Relaxed structures from a DFT study of an interstitial O2 molecule in amorphous In-Ga-Zn oxide (In:Ga:Zn = 1:4:1)

They can include metastable forms and reference structures, such as a clean host or a free molecule. Learned potentials proposed many of the starting structures, and made any amorphous part.

A periodic cell (Ga48In12O104Zn12, charge -2), relaxed in HSE06:
176
Lattice="12.9088 0 0 0 12.9088 0 0 0 12.9088" pbc="T T T"
O 8.208 1.343 0.204
In 1.372 0.041 0.269
O 10.642 9.387 0.328
Ga 7.336 4.075 0.571
O 6.787 5.901 0.586
O 5.136 10.895 0.617
O 12.604 1.21 0.694
O 0.2 3.63 0.888
Zn 11.042 0.103 1.018
Ga 0.752 5.372 1.03
Ga 6.424 9.598 1.109
O 12.861 11.441 1.061
O 10.273 2.076 1.212
O 7.975 10.654 1.162
Ga 4.669 12.565 1.242
Ga 8.819 6.601 1.26
O 4.194 6.763 1.284
O 4.002 2.913 1.548
In 11.872 7.983 1.474
O 2.87 12.428 1.495
O 8.89 4.782 1.641
O 2.582 9.709 1.717
O 7.071 2.825 1.946
Ga 11.896 2.669 1.973
Ga 8.654 1.757 2.111
Ga 5.915 6.956 2.078
O 7.637 7.796 2.057
O 0.502 6.765 2.166
Ga 0.991 10.504 2.321
O 10.224 7.145 2.364
O 5.406 8.813 2.483
O 9.41 12.84 2.703
O 1.853 4.7 2.797
O 4.953 0.338 2.898
Ga 2.725 3.108 2.851
Zn 3.415 5.912 2.885
Ga 8.49 11.14 2.915
O 12.836 9.158 2.995
O 11.485 4.135 3.063
Ga 3.666 9.14 3.095
In 5.521 2.347 3.174
Ga 9.664 4.383 3.292
O 11.972 1.364 3.435
O 1.896 1.58 3.378
O 5.38 5.962 3.526
O 6.856 11.122 3.644
Zn 2.981 12.813 3.585
O 9.123 2.623 3.729
O 2.817 7.578 3.719
Ga 0.85 7.744 3.83
O 9.49 9.944 3.814
O 1.458 11.533 3.756
In 9.021 7.863 3.942
Ga 10.703 0.202 4.123
Zn 0.153 4.756 4.096
O 4.054 3.428 4.164
O 8.946 5.646 4.439
O 4.21 10.122 4.549
O 11.586 11.563 4.453
Ga 0.514 1.596 4.575
Zn 6.218 9.518 4.594
Zn 5.868 12.467 4.627
O 6.565 1.394 4.744
O 12.743 6.487 4.794
O 7.2 7.814 4.967
Ga 5.917 6.509 5.222
O 0.514 3.25 5.317
Ga 0.468 11.391 5.308
Ga 10.714 10.138 5.38
O 3.896 12.818 5.442
O 10.464 8.283 5.471
O 1.394 8.528 5.471
In 8.298 1.9 5.612
O 9.937 0.653 5.713
Ga 3.903 4.286 5.827
Ga 2.901 7.459 5.822
O 0.485 0.319 5.907
O 2.643 5.617 5.969
O 4.722 7.705 5.97
Ga 11.637 7.059 6.109
Ga 3.74 11.04 6.122
O 5.604 4.916 6.194
Ga 8.862 5.371 6.253
O 12.4 10.219 6.434
O 5.86 11.425 6.424
O 8.217 3.674 6.548
O 6.589 10.164 6.49
O 1.915 11.002 6.543
Zn 4.273 1.304 6.721
O 10.583 5.661 6.713
O 9.578 10.93 6.675
O 3.08 2.938 6.777
Ga 1.316 3.41 6.982
Ga 1.06 9.413 7.191
Ga 9.999 12.593 7.398
O 7.626 6.008 7.494
Zn 5.428 8.628 7.546
O 5.759 2.405 7.579
Ga 6.673 4.097 7.653
O 2.35 8.004 7.653
Ga 0.453 0.301 7.757
O 0.312 4.708 7.764
O 12.37 7.574 7.764
O 4.13 10.175 7.822
O 8.625 0.918 7.976
In 8.324 10.077 8.091
O 0.793 2.075 8.193
Zn 11.314 4.716 8.184
In 1.345 6.361 8.275
O 11.623 12.867 8.259
O 4.396 0.257 8.544
O 10.934 2.901 8.639
O 9.399 8.15 8.603
Ga 7.875 7.108 8.938
O 6.935 8.711 8.917
Ga 4.979 11.463 8.857
Ga 9.241 2.327 9.028
O 4.656 7.481 9.03
O 6.821 11.375 9.04
Ga 11.045 7.513 9.064
Ga 5.248 1.792 9.232
O 8.055 3.658 9.168
O 1.364 9.752 9.175
O 1.518 12.684 9.178
O 5.725 4.512 9.277
O 2.797 5.162 9.263
O 9.431 11.704 9.254
Ga 12.482 2.526 9.529
In 3.253 8.894 9.545
Ga 4.457 5.779 9.593
O 10.765 5.795 9.711
Ga 7.904 12.746 9.681
Zn 2.315 1.242 10.176
O 6.724 1.262 10.231
Ga 1.118 11.215 10.199
O 0.937 6.839 10.275
O 3.905 2.316 10.363
O 4.596 10.417 10.44
In 11.009 12.625 10.378
O 7.414 6.231 10.54
O 9.466 1.292 10.598
Ga 7.106 4.259 10.617
O 0.49 3.604 10.69
O 11.336 8.309 10.708
Zn 6.512 9.766 10.678
O 12.462 1.176 10.789
Zn 1.658 5.056 10.825
O 12.337 11.114 10.913
O 8.561 9.671 11.303
O 4.722 6.085 11.453
Ga 12.896 7.615 11.55
O 7.506 12.11 11.528
In 10.58 5.237 11.7
O 3.035 8.387 11.703
Ga 9.847 8.511 11.802
O 2.084 11.519 11.753
O 11.124 3.272 11.891
Ga 6.352 6.841 11.933
O 8.591 3.994 11.968
Ga 6.806 0.839 12.054
O 1.998 1.754 12.131
O 6.107 3.494 12.088
Ga 9.566 2.34 12.212
Ga 0.054 2.544 12.197
In 4.1 2.598 12.421
O 9.392 6.85 12.426
O 6.229 8.61 12.4
Ga 8.744 11.122 12.444
O 10.382 11.97 12.467
Ga 3.417 6.805 12.565
In 3.396 10.173 12.629
Ga 12.068 10.428 12.598
O 2.116 5.51 12.672
O 12.207 6.26 12.71
O 5.157 0.784 12.79
O 0.281 8.914 12.789
